Relaxed structures: I-42d CuAlSe2(103) on Cm AlGa3N4(010) [wurtzite (11-20)]

2 cells of CuAlSe2(103) on 2 of AlGa3N4(010), with [010] along [001]; the film is strained by +2.6% and −1.8% in the plane and +0.1% along its normal. The learned potential PET-MAD placed the film on the substrate, for up to three pairs of terminations. DFT then relaxed up to 6 Å on each side of the interface, with the rest of the substrate held and the rest of the film rigid, and the same atoms of each slab alone.

The interface (56 Al, 32 Cu, 72 Ga, 96 N and 64 Se atoms), relaxed in r2SCAN+rVV10:
320
Lattice="5.4754 0 0 0.0019 20.5485 0 0 0 56" pbc="T T F"
N 0.877 0.645 6.696
N 0.904 5.853 6.739
N 0.878 10.92 6.696
N 0.905 16.127 6.739
N 2.756 3.216 6.804
N 2.712 8.364 6.752
N 2.757 13.491 6.804
N 2.713 18.639 6.752
Ga 2.538 5.029 6.946
Ga 2.558 10.172 6.949
Ga 2.539 15.303 6.946
Ga 2.558 20.446 6.949
Ga 1.083 2.449 6.961
Al 1.093 7.612 6.979
Ga 1.083 12.723 6.961
Al 1.094 17.886 6.979
Ga 5.45 0.002 8.265
N 3.646 0.691 8.305
Al 3.665 2.589 8.297
N 5.436 3.203 8.315
Ga 5.462 5.155 8.265
N 3.65 5.781 8.307
Ga 3.67 7.72 8.276
N 0.036 8.324 8.33
Ga 5.451 10.276 8.265
N 3.647 10.965 8.305
Al 3.666 12.863 8.297
N 5.436 13.478 8.315
Ga 5.463 15.429 8.265
N 3.65 16.055 8.307
Ga 3.671 17.995 8.276
N 0.037 18.598 8.33
Ga 2.737 0.014 9.922
N 0.9 0.633 9.885
Ga 0.919 2.582 9.922
N 2.783 3.173 9.904
Ga 2.731 5.136 9.916
N 0.909 5.814 9.89
Al 0.922 7.716 9.922
N 2.714 8.336 9.898
Ga 2.739 10.288 9.922
N 0.901 10.908 9.885
Ga 0.92 12.856 9.922
N 2.785 13.447 9.904
Ga 2.732 15.41 9.916
N 0.91 16.088 9.89
Al 0.923 17.991 9.922
N 2.715 18.61 9.898
Ga 0 -0.001 11.479
N 3.658 0.689 11.479
Al 3.653 2.587 11.479
N 5.441 3.205 11.479
Ga 0.01 5.158 11.479
N 3.652 5.774 11.479
Ga 3.652 7.718 11.479
N 0.042 8.312 11.479
Ga 0.001 10.273 11.479
N 3.659 10.964 11.479
Al 3.654 12.861 11.479
N 5.442 13.48 11.479
Ga 0.011 15.432 11.479
N 3.653 16.049 11.479
Ga 3.653 17.992 11.479
N 0.042 18.586 11.479
Ga 2.747 0.021 13.06
N 0.914 0.637 13.06
Ga 0.914 2.581 13.06
N 2.779 3.175 13.06
Ga 2.738 5.136 13.06
N 0.921 5.827 13.06
Al 0.916 7.724 13.06
N 2.704 8.342 13.06
Ga 2.748 10.295 13.06
N 0.915 10.912 13.06
Ga 0.915 12.855 13.06
N 2.78 13.449 13.06
Ga 2.739 15.41 13.06
N 0.922 16.101 13.06
Al 0.917 17.998 13.06
N 2.704 18.617 13.06
Ga 0 -0.001 14.64
N 3.658 0.689 14.64
Al 3.653 2.587 14.64
N 5.441 3.205 14.64
Ga 0.01 5.158 14.64
N 3.652 5.774 14.64
Ga 3.652 7.718 14.64
N 0.042 8.312 14.64
Ga 0.001 10.273 14.64
N 3.659 10.964 14.64
Al 3.654 12.861 14.64
N 5.442 13.48 14.64
Ga 0.011 15.432 14.64
N 3.653 16.049 14.64
Ga 3.653 17.992 14.64
N 0.042 18.586 14.64
Ga 2.747 0.021 16.221
N 0.914 0.637 16.221
Ga 0.914 2.581 16.221
N 2.779 3.175 16.221
Ga 2.738 5.136 16.221
N 0.921 5.827 16.221
Al 0.916 7.724 16.221
N 2.704 8.342 16.221
Ga 2.748 10.295 16.221
N 0.915 10.912 16.221
Ga 0.915 12.855 16.221
N 2.78 13.449 16.221
Ga 2.739 15.41 16.221
N 0.922 16.101 16.221
Al 0.917 17.998 16.221
N 2.704 18.617 16.221
Ga 0 -0.001 17.802
N 3.658 0.689 17.802
Al 3.653 2.587 17.802
N 5.441 3.205 17.802
Ga 0.01 5.158 17.802
N 3.652 5.774 17.802
Ga 3.652 7.718 17.802
N 0.042 8.312 17.802
Ga 0.001 10.273 17.802
N 3.659 10.964 17.802
Al 3.654 12.861 17.802
N 5.442 13.48 17.802
Ga 0.011 15.432 17.802
N 3.653 16.049 17.802
Ga 3.653 17.992 17.802
N 0.042 18.586 17.802
Ga 2.773 0.014 19.4
N 0.946 0.643 19.372
Ga 0.943 2.583 19.358
N 2.799 3.179 19.373
Ga 2.758 5.141 19.377
N 0.95 5.836 19.357
Al 0.92 7.741 19.366
N 2.705 8.355 19.373
Ga 2.728 10.308 19.403
N 0.883 10.907 19.42
Ga 0.883 12.855 19.384
N 2.741 13.448 19.354
Ga 2.719 15.408 19.389
N 0.898 16.09 19.391
Al 0.914 17.982 19.369
N 2.705 18.618 19.391
Al 3.713 2.581 20.919
N 0.016 3.21 20.925
Ga 0.044 5.152 20.904
N 3.702 5.796 20.942
Ga 3.653 7.746 20.945
N 0.027 8.332 20.922
Al 3.575 12.863 20.946
N 5.363 13.459 20.91
N 0.034 18.593 20.917
Ga 0.057 20.536 20.936
N 3.714 0.678 21.01
Ga 5.422 10.288 21.01
N 3.585 10.951 21.046
Ga 5.43 15.403 20.966
N 3.596 16.056 21.006
Ga 3.646 17.999 20.969
N 1.027 5.854 22.448
N 1.026 0.703 22.522
Ga 0.992 2.636 22.537
N 2.838 3.19 22.465
Ga 2.807 5.12 22.498
Al 0.901 7.738 22.487
N 2.669 8.351 22.522
N 2.597 13.434 22.455
N 0.835 16.115 22.536
Al 0.875 17.992 22.527
Ga 2.816 0.051 22.633
Ga 2.629 10.294 22.643
Ga 0.747 12.868 22.585
Ga 2.624 15.383 22.565
N 2.649 18.662 22.574
N 0.786 10.893 22.688
Ga 0.1 5.136 23.916
N 5.137 13.58 23.916
N 5.345 18.725 23.88
Ga 5.43 20.51 23.856
Al 3.839 2.736 23.966
N 0.077 3.308 24.028
Ga 3.616 7.63 24.033
N 5.408 8.239 23.973
Al 3.519 12.858 23.99
Ga 3.685 17.947 24.01
N 3.748 5.672 24.093
Ga 5.346 15.402 24.107
Ga 5.271 10.137 24.192
N 3.489 16.082 24.209
N 3.841 0.88 24.26
N 3.501 10.937 24.322
Cu 0.62 7.364 25.606
Se 1.974 13.341 25.78
Al 2.7 15.587 25.824
Al 3.623 5.445 25.951
Se 0.685 16.666 25.969
Se 2.74 3.169 26.125
Al 2.727 11.12 26.055
Al 3.905 1.022 26.172
Se 2.881 7.681 26.278
Se 0.602 10.039 26.59
Se 2.936 19.5 26.738
Se 0.145 5.512 27.368
Cu 4.605 17.934 27.363
Se 0.194 1.406 28.049
Se 3.598 15.814 27.991
Cu 1.335 3.547 28.181
Se 3.433 11.616 28.346
Cu 4.43 13.679 28.561
Al 1.744 20.181 28.732
Al 4.876 9.828 28.815
Se 0.539 18.216 29.262
Se 3.433 8.01 29.351
Al 4.589 5.976 29.525
Al 1.881 16.241 29.546
Se 3.147 4.007 29.831
Se 0.682 14.216 30.038
Cu 4.632 2.076 30.198
Cu 2.066 12.247 30.208
Se 3.212 0.086 30.621
Se 0.662 10.365 30.748
Cu 1.869 8.343 31.087
Cu 4.607 18.618 31.087
Se 0.535 6.35 31.458
Se 3.273 16.625 31.458
Al 1.886 4.393 31.846
Al 4.625 14.667 31.846
Se 0.535 2.433 32.234
Se 3.274 12.707 32.234
Al 1.887 0.471 32.61
Al 4.625 10.745 32.61
Se 3.274 8.787 33.001
Se 0.537 19.061 33.001
Cu 4.615 6.799 33.378
Cu 1.878 17.073 33.378
Se 3.266 4.823 33.762
Se 0.529 15.097 33.762
Cu 4.606 2.847 34.156
Cu 1.869 13.121 34.156
Se 3.272 0.854 34.527
Se 0.535 11.128 34.527
Al 1.887 9.171 34.916
Al 4.625 19.445 34.916
Se 0.536 7.211 35.303
Se 3.274 17.485 35.303
Al 1.887 5.249 35.679
Al 4.626 15.523 35.679
Se 0.535 3.291 36.07
Se 3.274 13.565 36.07
Cu 1.876 1.303 36.447
Cu 4.615 11.577 36.447
Se 3.266 9.601 36.831
Se 0.529 19.875 36.831
Cu 4.606 7.625 37.225
Cu 1.87 17.9 37.225
Se 3.272 5.632 37.596
Se 0.536 15.906 37.596
Al 4.624 3.674 37.985
Al 1.887 13.949 37.985
Se 3.273 1.715 38.372
Se 0.536 11.989 38.372
Al 1.887 10.027 38.749
Al 4.626 20.301 38.749
Se 0.536 8.069 39.139
Se 3.274 18.343 39.139
Cu 1.877 6.081 39.516
Cu 4.615 16.355 39.516
Se 0.528 4.105 39.901
Se 3.267 14.379 39.901
Cu 1.868 2.129 40.294
Cu 4.607 12.403 40.294
Se 0.534 0.136 40.665
Se 3.273 10.41 40.665
Al 4.624 8.453 41.054
Al 1.887 18.727 41.054
Se 3.273 6.493 41.442
Se 0.537 16.767 41.442
Al 4.625 4.531 41.818
Al 1.888 14.805 41.818
Se 3.273 2.573 42.208
Se 0.536 12.847 42.208
Cu 4.614 0.585 42.585
Cu 1.877 10.859 42.585
Se 0.528 8.883 42.97
Se 3.267 19.157 42.97
Cu 1.869 6.907 43.364
Cu 4.607 17.181 43.364
Se 0.535 4.914 43.735
Se 3.273 15.188 43.735
Al 1.886 2.956 44.123
Al 4.625 13.231 44.123
Se 0.524 1.017 44.516
Se 3.262 11.291 44.516
Al 4.657 9.34 44.909
Al 1.92 19.614 44.909
Se 3.261 7.403 45.266
Se 0.525 17.678 45.266
Cu 4.572 5.402 45.67
Cu 1.836 15.676 45.67
Se 3.262 3.37 46.049
Se 0.526 13.644 46.049
Cu 4.938 1.513 46.636
Cu 2.201 11.787 46.636
Se 0.566 9.804 46.792
Se 3.304 20.078 46.792
Al 1.974 7.853 47.275
Al 4.712 18.127 47.275
Al 1.377 3.496 47.488
Se 0.641 5.769 47.514
Al 4.116 13.771 47.488
Se 3.38 16.044 47.514
Cu 4.113 10.082 48.187
Cu 1.377 20.357 48.187
Cu 4.439 6.849 48.566
Cu 1.703 17.123 48.566
Se 0.41 1.905 48.779
Se 3.149 12.179 48.779
Se 2.964 8.334 49.334
Se 0.227 18.608 49.334

The strained slab of I-42d CuAlSe2(103) alone (32 Al, 32 Cu and 64 Se atoms), relaxed in r2SCAN+rVV10:
128
Lattice="5.4754 0 0 0.0019 20.5485 0 0 0 38.4" pbc="T T F"
Se 3.151 6.952 7
Se 0.409 17.224 6.998
Se 3.261 3.09 7.899
Se 0.524 13.364 7.901
Al 4.062 5.334 8.235
Al 1.322 15.609 8.236
Se 0.571 9.495 8.897
Se 3.309 19.769 8.897
Cu 2.244 7.286 9.113
Cu 4.983 17.566 9.112
Al 4.19 1.361 9.177
Al 1.454 11.635 9.177
Se 0.508 5.502 9.665
Se 3.245 15.78 9.664
Cu 2.028 3.553 9.921
Cu 4.763 13.833 9.921
Se 0.648 1.6 10.483
Se 3.388 11.875 10.484
Al 4.636 9.778 10.776
Al 1.899 20.052 10.777
Se 3.237 7.875 11.222
Se 0.5 18.149 11.223
Al 4.649 5.95 11.588
Al 1.912 16.224 11.589
Se 3.266 4.004 11.978
Se 0.529 14.278 11.978
Cu 4.602 1.993 12.308
Cu 1.865 12.268 12.308
Se 3.232 0.034 12.733
Se 0.495 10.309 12.733
Cu 1.852 8.356 13.138
Cu 4.59 18.631 13.138
Se 0.518 6.363 13.509
Se 3.256 16.637 13.509
Al 1.869 4.405 13.898
Al 4.607 14.68 13.898
Se 0.518 2.446 14.285
Se 3.257 12.72 14.285
Al 1.869 0.484 14.662
Al 4.608 10.758 14.662
Se 3.256 8.8 15.052
Se 0.52 19.074 15.052
Cu 4.597 6.812 15.429
Cu 1.861 17.086 15.429
Se 3.248 4.836 15.813
Se 0.512 15.11 15.813
Cu 4.589 2.86 16.207
Cu 1.852 13.134 16.207
Se 3.255 0.867 16.578
Se 0.518 11.141 16.578
Al 1.869 9.184 16.967
Al 4.608 19.458 16.967
Se 0.518 7.224 17.355
Se 3.257 17.498 17.355
Al 1.87 5.262 17.731
Al 4.608 15.536 17.731
Se 0.518 3.304 18.121
Se 3.257 13.578 18.121
Cu 1.859 1.316 18.498
Cu 4.598 11.59 18.498
Se 3.249 9.614 18.883
Se 0.512 19.888 18.883
Cu 4.589 7.638 19.277
Cu 1.853 17.913 19.277
Se 3.255 5.645 19.648
Se 0.519 15.919 19.648
Al 4.606 3.687 20.036
Al 1.87 13.962 20.036
Se 3.256 1.728 20.424
Se 0.519 12.002 20.424
Al 1.87 10.04 20.8
Al 4.609 20.314 20.8
Se 0.519 8.082 21.191
Se 3.257 18.356 21.191
Cu 1.86 6.094 21.567
Cu 4.598 16.368 21.567
Se 0.511 4.118 21.952
Se 3.249 14.392 21.952
Cu 1.851 2.142 22.346
Cu 4.59 12.416 22.346
Se 0.517 0.149 22.717
Se 3.256 10.423 22.717
Al 4.607 8.466 23.105
Al 1.87 18.74 23.105
Se 3.256 6.506 23.493
Se 0.519 16.78 23.493
Al 4.607 4.544 23.869
Al 1.871 14.818 23.869
Se 3.256 2.586 24.26
Se 0.519 12.86 24.26
Cu 4.597 0.598 24.637
Cu 1.86 10.872 24.637
Se 0.511 8.896 25.021
Se 3.25 19.17 25.021
Cu 1.851 6.92 25.415
Cu 4.59 17.195 25.415
Se 0.517 4.927 25.786
Se 3.256 15.201 25.786
Al 1.869 2.969 26.174
Al 4.607 13.244 26.174
Se 0.506 1.03 26.567
Se 3.245 11.304 26.567
Al 4.64 9.353 26.96
Al 1.903 19.627 26.96
Se 3.244 7.416 27.317
Se 0.508 17.691 27.317
Cu 4.555 5.415 27.721
Cu 1.818 15.689 27.721
Se 3.245 3.383 28.101
Se 0.508 13.657 28.101
Cu 4.921 1.526 28.687
Cu 2.184 11.8 28.687
Se 0.549 9.817 28.843
Se 3.287 20.091 28.843
Al 1.957 7.866 29.326
Al 4.695 18.14 29.326
Al 1.36 3.509 29.539
Al 4.099 13.784 29.539
Se 0.624 5.782 29.566
Se 3.363 16.057 29.566
Cu 4.096 10.095 30.238
Cu 1.359 20.37 30.238
Cu 4.422 6.862 30.617
Cu 1.685 17.136 30.617
Se 0.393 1.918 30.831
Se 3.131 12.192 30.831
Se 2.947 8.347 31.385
Se 0.21 18.622 31.385

The interface (56 Al, 32 Cu, 72 Ga, 96 N and 64 Se atoms), relaxed in r2SCAN+rVV10:
320
Lattice="5.4754 0 0 0.0019 20.5485 0 0 0 57.6" pbc="T T F"
N 0.877 0.645 7.113
N 0.878 10.92 7.113
N 2.756 3.216 7.221
N 0.904 5.853 7.155
N 2.712 8.364 7.169
N 2.757 13.491 7.221
N 0.905 16.127 7.155
N 2.713 18.639 7.169
Ga 1.083 2.449 7.378
Ga 2.538 5.029 7.362
Al 1.093 7.612 7.396
Ga 2.558 10.172 7.365
Ga 1.083 12.723 7.378
Ga 2.539 15.303 7.362
Al 1.094 17.886 7.396
Ga 2.558 20.446 7.365
Ga 5.45 0.002 8.681
N 3.646 0.691 8.722
Al 3.665 2.589 8.714
N 5.436 3.203 8.732
Ga 5.462 5.155 8.682
N 3.65 5.781 8.723
Ga 3.67 7.72 8.693
N 0.036 8.324 8.747
Ga 5.451 10.276 8.681
N 3.647 10.965 8.722
Al 3.666 12.863 8.714
N 5.436 13.478 8.732
Ga 5.463 15.429 8.682
N 3.65 16.055 8.723
Ga 3.671 17.995 8.693
N 0.037 18.598 8.747
Ga 2.737 0.014 10.339
N 0.9 0.633 10.302
Ga 0.919 2.582 10.339
N 2.783 3.173 10.32
Ga 2.731 5.136 10.333
N 0.909 5.814 10.307
Al 0.922 7.716 10.339
N 2.714 8.336 10.315
Ga 2.739 10.288 10.339
N 0.901 10.908 10.302
Ga 0.92 12.856 10.339
N 2.785 13.447 10.32
Ga 2.732 15.41 10.333
N 0.91 16.088 10.307
Al 0.923 17.991 10.339
N 2.715 18.61 10.315
Ga 0 -0.001 11.896
N 3.658 0.689 11.896
Al 3.653 2.587 11.896
N 5.441 3.205 11.896
Ga 0.01 5.158 11.896
N 3.652 5.774 11.896
Ga 3.652 7.718 11.896
N 0.042 8.312 11.896
Ga 0.001 10.273 11.896
N 3.659 10.964 11.896
Al 3.654 12.861 11.896
N 5.442 13.48 11.896
Ga 0.011 15.432 11.896
N 3.653 16.049 11.896
Ga 3.653 17.992 11.896
N 0.042 18.586 11.896
Ga 2.747 0.021 13.476
N 0.914 0.637 13.476
Ga 0.914 2.581 13.476
N 2.779 3.175 13.476
Ga 2.738 5.136 13.476
N 0.921 5.827 13.476
Al 0.916 7.724 13.476
N 2.704 8.342 13.476
Ga 2.748 10.295 13.476
N 0.915 10.912 13.476
Ga 0.915 12.855 13.476
N 2.78 13.449 13.476
Ga 2.739 15.41 13.476
N 0.922 16.101 13.476
Al 0.917 17.998 13.476
N 2.704 18.617 13.476
Ga 0 -0.001 15.057
N 3.658 0.689 15.057
Al 3.653 2.587 15.057
N 5.441 3.205 15.057
Ga 0.01 5.158 15.057
N 3.652 5.774 15.057
Ga 3.652 7.718 15.057
N 0.042 8.312 15.057
Ga 0.001 10.273 15.057
N 3.659 10.964 15.057
Al 3.654 12.861 15.057
N 5.442 13.48 15.057
Ga 0.011 15.432 15.057
N 3.653 16.049 15.057
Ga 3.653 17.992 15.057
N 0.042 18.586 15.057
Ga 2.747 0.021 16.638
N 0.914 0.637 16.638
Ga 0.914 2.581 16.638
N 2.779 3.175 16.638
Ga 2.738 5.136 16.638
N 0.921 5.827 16.638
Al 0.916 7.724 16.638
N 2.704 8.342 16.638
Ga 2.748 10.295 16.638
N 0.915 10.912 16.638
Ga 0.915 12.855 16.638
N 2.78 13.449 16.638
Ga 2.739 15.41 16.638
N 0.922 16.101 16.638
Al 0.917 17.998 16.638
N 2.704 18.617 16.638
Ga 0 -0.001 18.219
N 3.658 0.689 18.219
Al 3.653 2.587 18.219
N 5.441 3.205 18.219
Ga 0.01 5.158 18.219
N 3.652 5.774 18.219
Ga 3.652 7.718 18.219
N 0.042 8.312 18.219
Ga 0.001 10.273 18.219
N 3.659 10.964 18.219
Al 3.654 12.861 18.219
N 5.442 13.48 18.219
Ga 0.011 15.432 18.219
N 3.653 16.049 18.219
Ga 3.653 17.992 18.219
N 0.042 18.586 18.219
Ga 2.741 0.028 19.798
N 0.906 0.639 19.804
Ga 0.894 2.582 19.807
N 2.755 3.177 19.794
Ga 2.732 5.137 19.808
N 0.914 5.82 19.797
Al 0.929 7.721 19.783
N 2.719 8.338 19.804
Ga 2.763 10.288 19.799
N 0.937 10.916 19.782
Ga 0.94 12.855 19.782
N 2.799 13.456 19.804
Ga 2.748 15.41 19.803
N 0.932 16.102 19.796
Al 0.916 18.003 19.791
N 2.702 18.621 19.793
Ga 5.449 5.147 21.347
N 0.063 8.317 21.337
Ga 0.023 10.27 21.345
Ga 5.457 0.01 21.375
N 3.635 0.684 21.379
Al 3.601 2.59 21.385
N 5.396 3.198 21.378
N 3.617 5.768 21.412
Ga 3.679 7.717 21.386
N 3.685 10.961 21.368
Al 3.708 12.858 21.369
N 0.02 13.48 21.354
Ga 0.019 15.418 21.352
N 3.661 16.052 21.397
Ga 3.647 17.999 21.359
N 0.028 18.593 21.353
N 0.874 5.847 22.942
Al 0.959 7.743 22.934
N 0.96 10.942 22.932
N 2.651 18.612 22.948
Ga 2.729 0.018 22.996
N 0.911 0.652 22.987
Ga 0.831 2.593 23.004
N 2.67 3.194 22.96
Ga 2.668 5.16 23.042
N 2.735 8.361 22.969
Ga 2.768 10.293 22.967
Ga 1.011 12.873 22.955
N 2.867 13.454 22.974
Ga 2.744 15.388 22.978
N 0.941 16.102 22.954
Al 0.882 17.993 22.955
Ga 5.193 5.185 24.289
Ga 5.383 10.169 24.316
Al 3.584 2.476 24.439
N 5.219 3.32 24.435
N 0.075 8.36 24.396
Ga 5.417 15.318 24.379
Ga 3.709 17.927 24.37
N 5.421 18.579 24.433
Ga 5.319 20.425 24.372
N 3.678 0.674 24.497
Ga 3.787 7.726 24.493
N 3.696 10.974 24.509
Al 3.885 12.808 24.463
N 0.095 13.505 24.462
N 3.509 5.88 24.63
N 3.662 16.06 24.588
Cu 2.663 15.446 26.064
Cu 0.021 3.731 26.324
Se 1.994 2.526 26.45
Cu 2.895 10.834 26.358
Se 3.475 13.184 26.843
Se 1.867 19.088 26.823
Se 3.802 8.707 27.006
Cu 0.818 0.602 27.189
Al 3.034 6.744 27.824
Se 1.243 15.345 27.877
Al 0.543 17.578 27.959
Se 4.425 4.818 28.07
Al 5.354 13.227 28.209
Al 3.085 2.856 28.451
Se 1.236 11.206 28.505
Se 4.406 0.864 28.698
Cu 5.336 9.214 28.867
Cu 2.73 19.587 28.958
Se 1.379 7.258 29.462
Se 4.19 17.65 29.466
Cu 2.793 15.602 29.762
Cu 0.269 5.239 30.037
Se 1.546 3.234 30.253
Se 4.12 13.625 30.261
Al 2.691 11.644 30.457
Al 0.17 1.31 30.676
Se 4.128 9.714 30.935
Se 1.515 19.908 31.009
Al 2.816 7.745 31.348
Al 0.097 17.996 31.402
Se 4.183 5.77 31.76
Se 1.446 16.044 31.76
Cu 2.841 3.782 32.137
Cu 0.105 14.056 32.137
Se 4.19 1.806 32.522
Se 1.453 12.08 32.522
Cu 0.113 10.104 32.916
Cu 2.851 20.379 32.916
Se 1.446 8.111 33.287
Se 4.185 18.386 33.287
Al 0.095 6.154 33.675
Al 2.833 16.428 33.675
Se 1.445 4.194 34.063
Se 4.184 14.468 34.063
Al 0.093 2.232 34.439
Al 2.832 12.506 34.439
Se 1.445 0.274 34.83
Se 4.183 10.548 34.83
Cu 2.842 8.56 35.206
Cu 0.105 18.834 35.206
Se 4.191 6.584 35.591
Se 1.454 16.858 35.591
Cu 2.85 4.608 35.985
Cu 0.113 14.883 35.985
Se 4.183 2.615 36.356
Se 1.447 12.889 36.356
Al 2.832 0.657 36.744
Al 0.095 10.932 36.744
Se 1.446 8.972 37.132
Se 4.184 19.247 37.132
Al 0.094 7.01 37.508
Al 2.832 17.284 37.508
Se 1.445 5.052 37.899
Se 4.184 15.326 37.899
Cu 0.104 3.064 38.276
Cu 2.842 13.338 38.276
Se 1.452 1.088 38.66
Se 4.191 11.362 38.66
Cu 2.85 9.386 39.054
Cu 0.113 19.661 39.054
Se 4.184 7.393 39.425
Se 1.447 17.668 39.425
Al 2.832 5.436 39.813
Al 0.095 15.71 39.813
Se 4.183 3.476 40.201
Se 1.446 13.75 40.201
Al 2.831 1.514 40.577
Al 0.094 11.788 40.577
Se 1.446 9.83 40.968
Se 4.184 20.104 40.968
Cu 0.104 7.842 41.345
Cu 2.843 18.116 41.345
Se 1.453 5.866 41.729
Se 4.191 16.14 41.729
Cu 0.112 3.89 42.123
Cu 2.851 14.165 42.123
Se 1.446 1.897 42.494
Se 4.184 12.171 42.494
Al 2.833 10.214 42.883
Al 0.096 20.488 42.883
Se 4.183 8.254 43.27
Se 1.446 18.528 43.27
Al 2.832 6.292 43.647
Al 0.095 16.566 43.647
Se 4.183 4.334 44.037
Se 1.446 14.608 44.037
Cu 2.841 2.346 44.414
Cu 0.105 12.62 44.414
Se 4.19 0.37 44.799
Se 1.453 10.644 44.799
Cu 0.113 8.687 45.258
Cu 2.851 18.961 45.258
Se 1.429 6.674 45.56
Se 4.168 16.948 45.56
Al 0.052 4.733 45.951
Al 2.79 15.007 45.951
Se 1.454 2.806 46.329
Se 4.193 13.08 46.329
Al 0.056 0.893 46.761
Al 2.794 11.167 46.761
Se 4.042 9.078 47.06
Se 1.306 19.352 47.06
Cu 2.638 7.122 47.622
Cu 5.376 17.396 47.622
Se 4.191 5.199 47.865
Se 1.454 15.473 47.865
Cu 2.436 3.456 48.429
Al 0.487 9.342 48.378
Cu 5.175 13.73 48.429
Al 3.226 19.616 48.378
Se 4.128 1.194 48.633
Se 1.391 11.468 48.633
Al 0.612 5.383 49.328
Al 3.351 15.657 49.328
Se 1.434 7.617 49.651
Se 4.172 17.892 49.651
Se 1.522 3.742 50.533
Se 4.261 14.017 50.533

The strained slab of I-42d CuAlSe2(103) alone (32 Al, 32 Cu and 64 Se atoms), relaxed in r2SCAN+rVV10:
128
Lattice="5.4754 0 0 0.0019 20.5485 0 0 0 38.4" pbc="T T F"
Se 1.785 2.357 7.006
Se 4.522 12.631 7.008
Se 4.353 8.793 7.566
Se 1.616 19.068 7.566
Cu 0.312 3.857 7.767
Cu 3.054 14.134 7.774
Cu 0.641 0.614 8.159
Cu 3.38 10.887 8.16
Se 4.09 4.921 8.799
Se 1.351 15.197 8.797
Al 3.396 7.212 8.886
Al 0.661 17.488 8.888
Al 2.76 2.841 9.07
Al 0.023 13.116 9.07
Se 4.179 0.9 9.546
Se 1.443 11.174 9.546
Cu 5.277 9.2 9.717
Cu 2.541 19.473 9.717
Se 1.485 7.321 10.292
Se 4.223 17.594 10.292
Cu 2.879 15.553 10.649
Cu 0.141 5.28 10.652
Se 1.479 3.297 11.079
Se 4.218 13.572 11.079
Al 0.094 1.352 11.434
Al 2.833 11.626 11.434
Se 4.222 9.672 11.841
Se 1.485 19.946 11.841
Al 2.847 7.733 12.235
Al 0.11 18.007 12.235
Se 4.214 5.776 12.61
Se 1.477 16.05 12.61
Cu 2.873 3.788 12.987
Cu 0.136 14.062 12.987
Se 4.221 1.812 13.371
Se 1.484 12.087 13.371
Cu 0.144 10.111 13.765
Cu 2.882 20.385 13.765
Se 1.477 8.118 14.136
Se 4.216 18.392 14.136
Al 0.126 6.16 14.524
Al 2.864 16.434 14.524
Se 1.476 4.2 14.912
Se 4.215 14.475 14.912
Al 0.124 2.238 15.288
Al 2.863 12.512 15.288
Se 1.476 0.28 15.679
Se 4.214 10.554 15.679
Cu 2.873 8.566 16.056
Cu 0.136 18.841 16.056
Se 4.222 6.59 16.441
Se 1.485 16.865 16.441
Cu 2.881 4.615 16.834
Cu 0.144 14.889 16.834
Se 4.214 2.622 17.205
Se 1.478 12.896 17.205
Al 2.863 0.664 17.594
Al 0.126 10.938 17.594
Se 1.476 8.979 17.981
Se 4.215 19.253 17.981
Al 0.125 7.016 18.358
Al 2.864 17.29 18.358
Se 1.476 5.058 18.748
Se 4.215 15.332 18.748
Cu 0.135 3.07 19.125
Cu 2.873 13.344 19.125
Se 1.483 1.094 19.51
Se 4.222 11.369 19.51
Cu 2.881 9.393 19.904
Cu 0.144 19.667 19.904
Se 4.215 7.4 20.274
Se 1.478 17.674 20.274
Al 2.863 5.442 20.663
Al 0.127 15.716 20.663
Se 4.214 3.482 21.051
Se 1.477 13.757 21.051
Al 2.862 1.52 21.427
Al 0.125 11.794 21.427
Se 1.476 9.836 21.817
Se 4.215 20.111 21.817
Cu 0.135 7.848 22.194
Cu 2.874 18.123 22.194
Se 1.484 5.872 22.579
Se 4.222 16.147 22.579
Cu 0.143 3.897 22.973
Cu 2.882 14.171 22.973
Se 1.477 1.903 23.344
Se 4.215 12.178 23.344
Al 2.864 10.22 23.732
Al 0.127 20.494 23.732
Se 4.214 8.261 24.12
Se 1.477 18.535 24.12
Al 2.862 6.298 24.496
Al 0.126 16.572 24.496
Se 4.214 4.34 24.887
Se 1.477 14.614 24.887
Cu 2.872 2.352 25.264
Cu 0.136 12.626 25.264
Se 4.221 0.376 25.648
Se 1.484 10.65 25.648
Cu 0.144 8.694 26.107
Cu 2.882 18.968 26.107
Se 1.46 6.68 26.409
Se 4.199 16.955 26.409
Al 0.083 4.739 26.8
Al 2.821 15.013 26.8
Se 1.485 2.812 27.179
Se 4.224 13.087 27.179
Al 0.087 0.899 27.61
Al 2.825 11.173 27.61
Se 4.073 9.084 27.91
Se 1.337 19.358 27.91
Cu 2.668 7.128 28.472
Cu 5.407 17.403 28.472
Se 4.222 5.205 28.715
Se 1.485 15.479 28.715
Al 0.518 9.348 29.228
Al 3.257 19.622 29.228
Cu 2.467 3.462 29.279
Cu 5.206 13.736 29.279
Se 4.159 1.2 29.482
Se 1.422 11.474 29.482
Al 0.643 5.389 30.177
Al 3.382 15.663 30.177
Se 1.465 7.624 30.5
Se 4.203 17.898 30.5
Se 1.553 3.749 31.382
Se 4.292 14.023 31.382
